Relaxed structures: IrGe on In2AsP(110)

The contact is strained to fit the semiconductor's face, in one or more orientations, and the learned potential PET-MAD chose the terminations. DFT then relaxed each cell, with the semiconductor's middle held.

A periodic cell with two interfaces (As24Ge42In48Ir38P24), relaxed in r2SCAN:
176
Lattice="0 6.001 0 -16.9916 0 0 -0.2361 1.3822 38.2046" pbc="T T T"
In -16.992 0.047 1.062
In -12.744 0.047 1.062
In -8.496 0.047 1.062
In -4.248 0.047 1.062
P -14.868 1.5 1.062
P -10.62 1.5 1.062
P -6.372 1.5 1.062
P -2.124 1.5 1.062
In -14.868 2.953 3.186
In -10.62 2.953 3.186
In -6.372 2.953 3.186
In -2.124 2.953 3.186
As -16.992 4.501 3.186
As -12.744 4.501 3.186
As -8.496 4.501 3.186
As -4.248 4.501 3.186
P -14.868 1.5 5.309
P -10.62 1.5 5.309
P -6.372 1.5 5.309
P -2.124 1.5 5.309
In -16.992 6.048 5.309
In -12.744 6.048 5.309
In -8.496 6.048 5.309
In -4.248 6.048 5.309
In -10.593 2.9 7.448
In -14.882 2.998 7.371
In -6.382 3.002 7.43
In -2.19 2.997 7.383
As -12.712 4.434 7.378
As -17.032 4.469 7.402
As -8.523 4.521 7.479
As -4.267 4.608 7.581
P -14.878 1.308 9.263
P -6.436 1.546 9.541
P -2.042 1.637 9.524
In -12.726 5.899 9.522
In -0.073 5.982 9.525
P -10.65 1.427 9.559
In -8.494 5.976 9.696
In -4.211 6.234 9.769
In -14.982 2.029 11.62
In -11.389 2.554 11.727
As -13.19 4.453 11.677
In -1.352 2.728 11.789
In -6.712 2.632 11.853
As -8.447 4.635 12.042
As -16.836 5.143 12.14
As -4.103 5.952 12.448
Ir -16.83 1.399 13.599
Ir -5.521 1.439 13.813
Ir -2.785 1.778 13.804
Ge -12.877 5.723 13.806
Ge -4.37 3.757 13.871
Ge -1.572 5.643 13.925
Ge -7.281 5.831 13.903
Ir -11.025 1.442 14.045
Ir -13.886 1.999 13.956
Ge -15.793 3.625 14.024
Ge -9.849 3.54 14.101
Ge -15.121 0.723 15.609
Ge -0.926 2.601 15.567
Ir -2.678 4.31 15.615
Ir -14.039 4.478 15.604
Ir -11.156 5.033 15.562
Ge -9.349 0.79 15.666
Ge -6.572 2.708 15.659
Ge -12.222 2.796 15.667
Ir -8.305 4.516 15.689
Ir -16.869 5.019 15.69
Ir -5.551 5.016 15.659
Ge -3.765 0.642 15.782
Ir -16.831 1.414 17.443
Ir -11.145 1.443 17.398
Ir -13.979 2.035 17.383
Ge -12.938 5.762 17.423
Ir -5.469 1.442 17.497
Ir -2.662 1.983 17.454
Ir -8.294 2.066 17.45
Ge -15.793 3.681 17.473
Ge -4.449 3.715 17.497
Ge -10.092 3.755 17.468
Ge -1.627 5.689 17.476
Ge -7.226 5.78 17.577
Ge -15.041 0.753 19.242
Ge -12.212 2.75 19.192
Ir -13.983 4.442 19.224
Ir -11.158 5.071 19.241
Ge -9.364 0.748 19.27
Ge -3.692 0.702 19.3
Ge -6.516 2.735 19.32
Ge -0.872 2.696 19.298
Ir -8.31 4.435 19.287
Ir -2.648 4.388 19.291
Ir -16.799 5.013 19.26
Ir -5.466 5.032 19.326
Ir -11.196 1.502 21.016
Ge -15.764 3.717 21.041
Ge -10.122 3.744 21.018
Ge -12.947 5.738 21.014
Ir -13.99 2.031 21.109
Ir -2.645 1.971 21.08
Ir -8.332 2.09 21.1
Ge -4.444 3.714 21.124
Ge -1.569 5.683 21.083
Ge -7.229 5.782 21.078
Ir -16.807 1.364 21.162
Ir -5.468 1.448 21.162
Ir -11.17 5.142 22.739
Ir -2.598 4.312 22.831
Ge -12.272 2.728 22.879
Ge -6.673 2.699 22.905
Ir -8.275 4.56 22.917
Ge -3.597 6.694 22.944
Ge -9.398 6.813 22.877
Ge -0.885 2.574 22.981
Ir -5.415 5.102 23.034
Ge -15.17 6.83 22.998
Ir -13.939 4.6 23.072
Ir -16.706 4.83 23.075
Ge -15.383 3.076 24.266
Ge -9.94 3.612 24.294
Ge -4.407 3.464 24.527
Ge -1.472 5.573 24.625
Ir -11.044 1.514 24.704
Ir -2.442 1.916 24.819
Ge -12.402 5.304 24.832
Ir -5.925 1.523 24.915
Ge -7.015 5.248 24.92
In -8.736 1.224 26.146
P -2.526 3.964 26.118
P -6.929 3.143 26.245
P -11.413 3.496 26.191
In -4.06 6.465 26.439
In -13.054 1.413 26.559
In -0.478 1.493 26.551
P -15.248 2.754 26.592
As -8.632 5.903 28.529
In -6.598 4.179 28.585
In -15.107 4.399 28.614
In -10.77 4.392 28.596
As -0.275 5.906 28.649
In -2.357 4.306 28.74
As -12.949 5.901 28.691
As -4.505 5.763 28.885
In -8.736 1.365 30.719
P -15.099 2.924 30.746
P -10.828 2.894 30.72
In -17.176 1.422 30.785
In -12.972 1.475 30.792
In -4.512 1.483 30.827
P -2.326 2.822 30.807
P -6.649 2.864 30.792
In -15.104 4.335 32.895
In -10.856 4.335 32.895
In -6.608 4.335 32.895
In -2.36 4.335 32.895
As -12.98 5.883 32.895
As -8.732 5.883 32.895
As -4.484 5.883 32.895
As -0.236 5.883 32.895
In -12.98 1.429 35.019
In -8.732 1.429 35.019
In -4.484 1.429 35.019
In -0.236 1.429 35.019
P -15.104 2.883 35.019
P -10.856 2.883 35.019
P -6.608 2.883 35.019
P -2.36 2.883 35.019
In -15.104 4.335 37.143
In -10.856 4.335 37.143
In -6.608 4.335 37.143
In -2.36 4.335 37.143
As -12.98 5.883 37.143
As -8.732 5.883 37.143
As -4.484 5.883 37.143
As -0.236 5.883 37.143

A periodic cell with two interfaces (As18Ge31In39Ir28P21), relaxed in r2SCAN:
137
Lattice="0 6.001 0 -12.7437 0 0 2.8338 2.8445 39.502" pbc="T T T"
P -10.62 1.5 1.062
P -6.372 1.5 1.062
P -2.124 1.5 1.062
In -8.496 6.048 1.062
In -4.248 6.048 1.062
In 0 6.048 1.062
In -10.62 2.953 3.186
In -6.372 2.953 3.186
In -2.124 2.953 3.186
As -8.496 4.501 3.186
As -4.248 4.501 3.186
As 0 4.501 3.186
P -10.62 1.5 5.309
P -6.372 1.5 5.309
P -2.124 1.5 5.309
In -8.496 6.048 5.309
In -4.248 6.048 5.309
In 0 6.048 5.309
In -2.127 2.937 7.442
In -10.629 2.979 7.388
In -6.353 2.966 7.438
As -8.49 4.505 7.437
As -4.23 4.511 7.443
As -0.017 4.509 7.462
P -10.633 1.494 9.466
In -8.45 6.108 9.531
P -6.324 1.502 9.564
P -2.132 1.508 9.592
In -4.248 5.998 9.615
In -0.02 6.066 9.595
In -10.625 3.14 11.405
As -8.399 4.463 11.569
In -2.053 3.006 11.695
As -4.295 4.376 11.709
In -6.425 2.744 11.822
As 0.015 4.671 11.852
P -10.189 1.648 13.395
P -2.223 1.5 13.811
P -6.488 1.148 13.909
In -8.663 5.651 13.894
In -4.249 5.836 13.885
In 0.566 6.212 14.062
Ge -9.357 2.875 15.208
Ge -2.876 3.037 15.344
Ge 0.27 3.734 15.741
Ge -6.361 4.041 15.713
Ir -0.848 1.655 15.9
Ir -10.412 4.901 15.923
Ir -7.233 1.828 16.039
Ir -4.119 4.757 16.304
Ge -4.983 7.051 16.799
Ge -11.367 7.096 16.864
Ge -2.252 6.043 17.149
Ge -8.704 6.009 17.244
Ir 0.061 5.247 17.641
Ir -3.138 2.317 17.709
Ir -9.502 2.38 17.673
Ir -6.403 5.346 17.773
Ge -0.799 2.911 18.277
Ge -7.163 2.995 18.36
Ge -10.952 4.032 18.817
Ge -4.591 4.026 18.849
Ir -2.217 4.689 19.211
Ir -5.356 1.702 19.34
Ir 1.003 1.687 19.365
Ir -8.593 4.713 19.364
Ge -9.391 7.029 19.882
Ge -3.017 6.988 19.894
Ge -0.46 5.954 20.313
Ge -6.781 6.008 20.371
Ir -7.6 2.32 20.904
Ir -10.838 5.33 20.935
Ir -1.282 2.282 20.965
Ir -4.433 5.302 20.953
Ge 1.089 3.029 21.443
Ge -5.237 2.949 21.521
Ge -9.034 4.034 21.914
Ge -2.707 3.972 21.996
Ir -9.857 1.727 22.442
Ir -6.713 4.691 22.495
Ir -0.353 4.696 22.502
Ir -3.525 1.69 22.719
Ge -1.154 6.988 23.014
Ge -7.465 7.055 23.006
Ge 1.455 6.003 23.46
Ge -4.948 5.917 23.649
Ir 0.684 2.337 24.012
Ir -8.95 5.438 24.145
Ir -2.583 5.288 24.168
Ir -5.8 2.263 24.301
Ge -9.751 3.04 24.523
Ge -3.515 3.049 24.797
Ge -7.127 4.105 25.026
Ge -0.676 4.068 25.025
Ir -1.59 7.741 25.464
Ir 1.595 4.841 25.851
Ir -4.948 4.708 26.019
Ir -8.151 7.866 25.951
Ge 0.697 7.137 26.166
Ge -5.979 6.838 26.26
P -9.106 5.869 26.389
Ge -2.807 6.021 26.506
In -10.082 2.478 27.744
In -1.469 2.827 27.893
In -6.802 3.576 27.89
P 0.759 4.209 27.927
P -3.51 4.444 27.984
As -5.727 7.547 29.666
In -7.61 5.641 29.827
In 0.778 5.777 29.994
As -9.774 7.21 30.012
As -1.384 7.316 30.027
In -3.639 5.958 30.059
In -5.69 2.834 32.004
In -9.863 2.888 32.066
In -1.426 2.928 32.087
P 0.731 4.313 32.091
P -7.759 4.352 32.079
P -3.582 4.355 32.077
In -7.786 5.797 34.193
In -3.538 5.797 34.193
In 0.71 5.797 34.193
As -9.91 7.346 34.193
As -5.662 7.346 34.193
As -1.414 7.346 34.193
In -9.91 2.892 36.316
In -5.662 2.892 36.316
In -1.414 2.892 36.316
P -7.786 4.345 36.316
P -3.538 4.345 36.316
P 0.71 4.345 36.316
In -7.786 5.797 38.44
In -3.538 5.797 38.44
In 0.71 5.797 38.44
As -9.91 7.346 38.44
As -5.662 7.346 38.44
As -1.414 7.346 38.44

A periodic cell with two interfaces (As24Ge50In53Ir57P29), relaxed in r2SCAN:
213
Lattice="0 6.001 0 -16.9916 0 0 -5.4515 -2.9697 43.6412" pbc="T T T"
In -16.992 0.047 1.062
In -12.744 0.047 1.062
In -8.496 0.047 1.062
In -4.248 0.047 1.062
P -14.868 1.5 1.062
P -10.62 1.5 1.062
P -6.372 1.5 1.062
P -2.124 1.5 1.062
In -14.868 2.953 3.185
In -10.62 2.953 3.185
In -6.372 2.953 3.185
In -2.124 2.953 3.185
As -16.992 4.501 3.185
As -12.744 4.501 3.185
As -8.496 4.501 3.185
As -4.248 4.501 3.185
In -16.992 0.047 5.309
In -12.744 0.047 5.309
In -8.496 0.047 5.309
In -4.248 0.047 5.309
P -14.868 1.5 5.309
P -10.62 1.5 5.309
P -6.372 1.5 5.309
P -2.124 1.5 5.309
In -14.875 2.948 7.44
In -10.658 2.971 7.416
In -6.369 3.009 7.396
In -2.09 2.966 7.429
As -8.519 4.511 7.42
As -4.222 4.518 7.429
As -16.979 4.525 7.474
As -12.768 4.518 7.459
In -8.511 0.151 9.473
In -4.23 0.152 9.493
P -14.868 1.433 9.531
P -10.672 1.514 9.526
P -6.371 1.554 9.502
P -2.075 1.529 9.564
In -16.994 -0.019 9.688
In -12.744 -0.028 9.667
In -10.578 2.986 11.614
In -6.385 3.068 11.562
As -8.505 4.624 11.559
As -4.261 4.62 11.58
In -14.896 2.744 11.714
In -2.184 2.987 11.678
As -12.774 4.52 11.889
As -16.981 4.554 11.94
P -10.109 1.905 13.916
P -2.717 1.929 13.991
In -8.302 -0.616 14.075
In -4.508 -0.584 14.083
P -6.403 2.435 14.107
In -11.557 -0.419 14.174
P -14.972 2.009 14.223
In -18.342 -0.459 14.288
In -15.029 4.707 14.339
Ir -8.435 2.847 15.277
Ir -4.405 2.897 15.333
Ir -6.409 0.63 15.474
Ir -11.495 2.929 15.484
Ir -16.365 0.797 15.638
Ir -13.55 0.772 15.572
Ir -18.389 2.929 15.616
Ge -6.402 4.273 16.322
Ge -9.893 4.297 16.611
Ge -13.248 4.383 16.608
Ge -2.994 4.329 16.741
Ge -16.631 4.351 16.723
Ge -8.209 1.221 17.166
Ge -11.614 1.333 17.243
Ge -4.643 1.299 17.202
Ge -18.296 1.311 17.412
Ge -14.911 1.43 17.536
Ir -8.004 3.547 18.153
Ir -9.945 -0.057 18.298
Ir -6.395 -0.087 18.292
Ir -4.846 3.55 18.3
Ir -3.056 -0.025 18.428
Ir -11.656 3.593 18.39
Ir -14.872 3.673 18.38
Ir -13.192 -0.019 18.526
Ir -18.26 3.608 18.506
Ir -16.59 -0.002 18.555
Ge -9.804 2.263 19.277
Ge -6.464 2.09 19.358
Ge -3.098 2.289 19.492
Ge -13.201 2.227 19.616
Ge -16.578 2.273 19.613
Ge -8.126 -0.794 19.959
Ge -4.857 -0.775 20.171
Ge -11.449 -0.746 20.249
Ge -14.857 -0.758 20.345
Ge -18.37 -0.683 20.339
Ir -8.117 3.015 21.118
Ir -9.653 0.647 21.25
Ir -5.011 2.987 21.246
Ir -3.226 0.621 21.306
Ir -18.374 3.01 21.306
Ir -11.294 2.996 21.262
Ir -16.578 0.595 21.391
Ir -13.098 0.607 21.442
Ir -6.629 0.616 21.357
Ir -14.841 2.977 21.379
Ge -3.192 4.295 22.344
Ge -16.593 4.311 22.422
Ge -13.061 4.302 22.427
Ge -6.587 4.418 22.447
Ge -9.718 4.472 22.385
Ge -18.367 1.305 23.083
Ge -11.356 1.377 23.116
Ge -8.208 1.478 23.111
Ge -14.773 1.286 23.217
Ge -4.947 1.327 23.154
Ir -3.159 -0.001 24.129
Ir -18.369 3.603 24.093
Ir -16.587 0.001 24.192
Ir -14.748 3.589 24.248
Ir -11.256 3.592 24.209
Ir -4.97 3.628 24.178
Ir -12.926 -0.059 24.336
Ir -8.32 3.616 24.278
Ir -9.757 -0.01 24.402
Ir -6.749 -0.023 24.385
Ge -20.125 2.289 25.132
Ge -16.6 2.306 25.177
Ge -13.072 2.209 25.356
Ge -6.563 2.237 25.416
Ge -9.813 2.154 25.616
Ge -18.358 -0.699 25.86
Ge -14.805 -0.688 26.004
Ge -4.842 -0.664 26.012
Ge -11.427 -0.894 26.189
Ge -8.229 -0.861 26.29
Ir -18.378 3.017 26.89
Ir -16.619 0.625 27.008
Ir -20.021 0.67 27.011
Ir -4.737 3.034 27.03
Ir -14.838 2.974 27.094
Ir -13.055 0.556 27.302
Ir -6.562 0.598 27.298
Ir -11.563 2.917 27.261
Ir -8.121 2.921 27.327
Ir -9.893 0.542 27.467
Ge -16.641 -1.639 27.946
Ge -20.001 -1.54 28.005
Ge -6.349 -1.655 28.303
Ge -13.293 -1.684 28.352
Ge -9.852 -1.8 28.495
Ge -18.274 1.358 28.724
Ge -14.863 1.28 28.836
Ge -4.77 1.411 28.817
Ge -11.612 1.304 29.254
Ge -8.092 1.306 29.279
Ir -18.33 3.692 29.729
Ir -16.597 0.042 29.942
Ir -20.066 0.115 29.972
Ir -4.427 3.627 29.98
Ir -15.561 3.372 30.072
Ir -11.688 3.578 30.152
Ir -7.895 3.642 30.154
Ir -9.862 -0.155 30.319
Ir -6.082 -0.103 30.309
Ir -13.745 -0.374 30.424
P -19.813 2.238 30.681
In -13.534 2.165 31.479
P -11.737 -0.704 31.628
P -7.964 -0.626 31.628
In -9.786 2.318 31.574
In -6.119 2.274 31.609
P -15.522 -0.991 31.705
P -4.35 -0.823 31.672
In -17.25 2.041 31.709
In -20.499 0.009 34.039
As -13.93 1.565 34.044
In -11.805 -0.002 34.145
As -18.138 1.313 34.066
As -9.748 1.627 34.12
As -5.579 1.629 34.103
In -15.926 -0.151 34.188
In -7.68 0.02 34.163
In -18.205 3.013 36.135
P -20.313 -1.469 36.156
P -11.83 -1.47 36.229
P -7.599 -1.465 36.233
In -13.906 3.046 36.201
In -9.713 3.109 36.244
In -5.468 3.124 36.234
P -16.054 -1.575 36.266
In -20.319 -0.017 38.332
In -16.071 -0.017 38.332
In -11.823 -0.017 38.332
In -7.576 -0.017 38.332
As -18.195 1.531 38.332
As -13.947 1.531 38.332
As -9.699 1.531 38.332
As -5.451 1.531 38.332
P -20.319 -1.469 40.456
P -16.071 -1.469 40.456
P -11.823 -1.469 40.456
P -7.575 -1.469 40.456
In -18.195 3.078 40.456
In -13.947 3.078 40.456
In -9.699 3.078 40.456
In -5.451 3.078 40.456
In -20.319 -0.017 42.579
In -16.071 -0.017 42.579
In -11.823 -0.017 42.579
In -7.575 -0.017 42.579
As -18.195 1.531 42.579
As -13.947 1.531 42.579
As -9.699 1.531 42.579
As -5.451 1.531 42.579

A periodic cell with two interfaces (As18Ge34In37Ir37P18), relaxed in r2SCAN:
144
Lattice="4.2479 6.001 0 -8.4958 6.001 0 -0.7774 4.544 39.9686" pbc="T T T"
In -4.248 6.048 1.062
In 0 6.048 1.062
P -6.372 7.501 1.062
P -2.124 7.501 1.062
P 2.124 7.501 1.062
In -4.248 12.049 1.062
In -2.124 2.953 3.185
As -4.248 4.501 3.185
As 0 4.501 3.185
In -6.372 8.954 3.185
In -2.124 8.954 3.185
As -4.248 10.502 3.185
In -4.248 6.048 5.309
In 0 6.048 5.309
P -6.372 7.501 5.309
P -2.124 7.501 5.309
P 2.124 7.501 5.309
In -4.248 12.049 5.309
In -6.326 9.073 7.33
In -2.157 2.926 7.41
As -4.269 4.456 7.425
As -0.044 4.472 7.447
In -2.137 8.889 7.498
As -4.181 10.559 7.457
P 2.008 7.368 9.433
P -6.263 7.592 9.384
In -4.22 6.007 9.514
In -4.186 12.252 9.486
In -0.113 5.89 9.661
P -2.14 7.515 9.692
In -5.533 8.695 11.507
As -3.964 10.902 11.694
In 1.514 8.231 11.766
As -1.114 4.524 11.887
As -4.55 5.324 12.127
In -2.326 8.217 12.292
Ge 1.554 5.635 12.897
Ge 0.039 2.366 13.181
Ir -2.557 5.748 13.453
Ir -2.284 10.762 13.462
Ir -0.1 9.197 13.573
Ir -4.662 7.297 13.675
Ir -4.702 12.074 13.796
Ir -6.37 9.451 13.874
Ir -0.254 4.623 14.246
Ge -0.439 7.023 14.62
Ge -4.064 9.539 14.721
Ge -6.774 6.899 14.842
Ge -2.511 3.774 14.955
Ge -3.15 6.616 15.778
Ge 2.738 6.965 15.836
Ge -1.436 10.025 15.754
Ge -7.41 9.581 16.08
Ir -5.363 10.722 16.682
Ir 0.694 5.912 16.826
Ir -5.358 6.251 16.828
Ir -1.134 7.812 16.825
Ir -1.173 3.19 16.866
Ir -3.527 8.848 17.032
Ir -7.766 7.342 17.13
Ir -3.544 4.372 17.154
Ge -1.498 5.516 17.983
Ge 1.096 8.076 18.03
Ge -5.742 8.492 18.036
Ge -3.139 11.085 17.996
Ge -6.348 11.204 18.926
Ge -0.452 2.5 19.126
Ge -4.686 5.506 19.114
Ge -2.097 8.17 19.098
Ir -0.039 4.805 19.978
Ir -4.308 7.784 20.011
Ir -0.077 9.232 20.001
Ir -4.336 12.245 19.982
Ir -2.426 5.906 20.259
Ir 1.787 7.37 20.328
Ir -6.675 8.944 20.282
Ir -2.436 10.433 20.283
Ge -2.056 3.666 21.197
Ge -6.354 6.704 21.248
Ge -4.682 10.045 21.195
Ge -0.448 6.995 21.314
Ge -0.995 9.695 22.247
Ge 0.649 4.063 22.266
Ge -3.628 7.075 22.266
Ge -5.249 12.676 22.284
Ir -3.201 4.848 23.135
Ir -3.23 9.321 23.181
Ir -7.483 7.779 23.264
Ir 1.02 6.284 23.367
Ir 2.946 9.002 23.49
Ir -5.62 10.377 23.475
Ir -1.361 11.917 23.514
Ir -1.393 7.457 23.583
Ge 0.645 8.63 24.214
Ge -0.997 5.218 24.452
Ge -5.243 8.169 24.455
Ge -3.605 11.547 24.465
Ge 0.142 11.21 25.439
Ge -2.695 8.666 25.516
Ge -6.543 11.319 25.518
Ge -4.285 14.219 25.51
Ir 1.941 7.628 26.024
Ir -0.444 8.953 26.418
Ir -1.944 6.334 26.466
Ir -6.579 9.155 26.533
Ir -2.257 11.058 26.489
Ir -4.521 7.343 26.75
P 0.117 6.927 27.222
In 2.267 9.828 27.493
P -2.402 13.069 27.617
In -4.249 9.911 27.793
P -3.286 6.28 28.417
In -0.776 10.354 28.645
In -7.315 10.703 28.61
As 3.403 9.082 30.075
In -2.804 13.587 30.184
In 1.455 7.128 30.343
As -4.914 9.235 30.371
In -2.907 7.541 30.608
As -0.644 8.821 30.692
In -0.789 4.475 32.421
P -2.867 12.152 32.427
P -2.88 5.978 32.606
In -4.96 10.641 32.567
In -0.792 10.63 32.589
P -7.157 11.955 32.636
In -2.901 7.497 34.659
In 1.346 7.497 34.659
As -5.025 9.045 34.659
As -0.777 9.045 34.659
In -2.901 13.498 34.659
As -5.025 15.046 34.659
In -0.777 4.591 36.783
P -2.901 6.044 36.783
In -5.025 10.592 36.783
In -0.777 10.592 36.783
P -7.149 12.045 36.783
P -2.901 12.045 36.783
In -2.901 7.497 38.907
In 1.346 7.497 38.907
As -5.025 9.045 38.907
As -0.777 9.045 38.907
In -2.901 13.498 38.907
As -5.025 15.046 38.907
